Relaxed crystal structures

CsRbHfO3 (Pnma), relaxed in r2SCAN+rVV10:
{"group": "Pnma", "cell": {"a": 7.411, "b": 5.873, "c": 11.043}, "sites": [["Cs", "4c", 0.1316, 0.25, 0.3509], ["Rb", "4c", 0.1535, 0.25, 0.6809], ["Hf", "4c", 0.0837, 0.25, -0.0047], ["O", "4c", 0.3376, 0.25, 0.9658], ["O", "8d", 0.0228, -0.0024, 0.1192]]}

SrMgI4 (Pnma), relaxed in r2SCAN+rVV10:
{"group": "Pnma", "cell": {"a": 15.526, "b": 8.955, "c": 7.578}, "sites": [["Sr", "4c", 0.26, 0.25, 0.9541], ["Mg", "4c", 0.0715, 0.25, 0.3733], ["I", "4c", 0.0825, 0.25, 0.7258], ["I", "4c", 0.4085, 0.25, 0.2493], ["I", "8d", 0.1524, 0.0111, 0.2074]]}

SrBeI4 (Pnma), relaxed in r2SCAN+rVV10:
{"group": "Pnma", "cell": {"a": 13.459, "b": 9.831, "c": 6.886}, "sites": [["Sr", "4c", 0.3149, 0.25, 0.8721], ["Be", "4c", 0.082, 0.25, 0.3028], ["I", "4c", 0.0817, 0.25, 0.6518], ["I", "4c", 0.4136, 0.25, 0.3024], ["I", "8d", 0.1636, 0.0526, 0.1601]]}

CaBeI4 (Pnma), relaxed in r2SCAN+rVV10:
{"group": "Pnma", "cell": {"a": 14.539, "b": 8.67, "c": 7.057}, "sites": [["Ca", "4c", 0.2654, 0.25, 0.9534], ["Be", "4c", 0.0775, 0.25, 0.3719], ["I", "4c", 0.088, 0.25, 0.7054], ["I", "4c", 0.4227, 0.25, 0.2421], ["I", "8d", 0.1538, 0.0252, 0.2184]]}

BaBeI4 (Pnma), relaxed in r2SCAN+rVV10:
{"group": "Pnma", "cell": {"a": 13.641, "b": 10.37, "c": 6.847}, "sites": [["Ba", "4c", 0.3293, 0.25, 0.8443], ["Be", "4c", 0.0863, 0.25, 0.2722], ["I", "4c", 0.0897, 0.25, 0.6252], ["I", "4c", 0.4166, 0.25, 0.3224], ["I", "8d", 0.1668, 0.0617, 0.138]]}

BaMgI4 (Pnma), relaxed in r2SCAN+rVV10:
{"group": "Pnma", "cell": {"a": 14.042, "b": 10.742, "c": 7.044}, "sites": [["Ba", "4c", 0.3156, 0.25, 0.8458], ["Mg", "4c", 0.0813, 0.25, 0.2814], ["I", "4c", 0.0739, 0.25, 0.6668], ["I", "4c", 0.396, 0.25, 0.3166], ["I", "8d", 0.169, 0.0466, 0.1333]]}

CaZnBr4 (Pnma), relaxed in r2SCAN+rVV10:
{"group": "Pnma", "cell": {"a": 13.798, "b": 8.002, "c": 6.691}, "sites": [["Ca", "4c", 0.2605, 0.25, 0.9635], ["Zn", "4c", 0.0726, 0.25, 0.3873], ["Br", "4c", 0.0836, 0.25, 0.7377], ["Br", "4c", 0.4132, 0.25, 0.2456], ["Br", "8d", 0.1568, 0.0143, 0.222]]}

SrZnI4 (Pnma), relaxed in r2SCAN+rVV10:
{"group": "Pnma", "cell": {"a": 15.136, "b": 9.025, "c": 7.417}, "sites": [["Sr", "4c", 0.2648, 0.25, 0.9486], ["Zn", "4c", 0.0722, 0.25, 0.3686], ["I", "4c", 0.0818, 0.25, 0.7122], ["I", "4c", 0.4135, 0.25, 0.2586], ["I", "8d", 0.1513, 0.0198, 0.2077]]}

SrBeI4 (Pnma), relaxed in r2SCAN:
{"group": "Pnma", "cell": {"a": 14.653, "b": 9.318, "c": 7.288}, "sites": [["Sr", "4c", 0.2779, 0.25, 0.9229], ["Be", "4c", 0.0783, 0.25, 0.348], ["I", "4c", 0.0885, 0.25, 0.6731], ["I", "4c", 0.4237, 0.25, 0.2558], ["I", "8d", 0.1543, 0.041, 0.2008]]}

SrBeI4 (Pnna), relaxed in r2SCAN+rVV10:
{"group": "Pnna", "cell": {"a": 7.82, "b": 10.4, "c": 10.535}, "sites": [["Sr", "4d", 0.1704, 0.25, 0.25], ["Be", "4c", 0.25, 0, 0.6704], ["I", "8e", 0.0028, 0.041, 0.8082], ["I", "8e", 0.169, 0.6855, 0.9506]]}

SrBeI4 (I41/a), relaxed in r2SCAN+rVV10:
{"group": "I4_1/a", "origin": 2, "cell": {"a": 7.163, "c": 16.563}, "sites": [["Sr", "4a", 0, 0.25, 0.125], ["Be", "4b", 0, 0.25, 0.625], ["I", "16f", 0.1489, 0.9979, 0.2973]]}
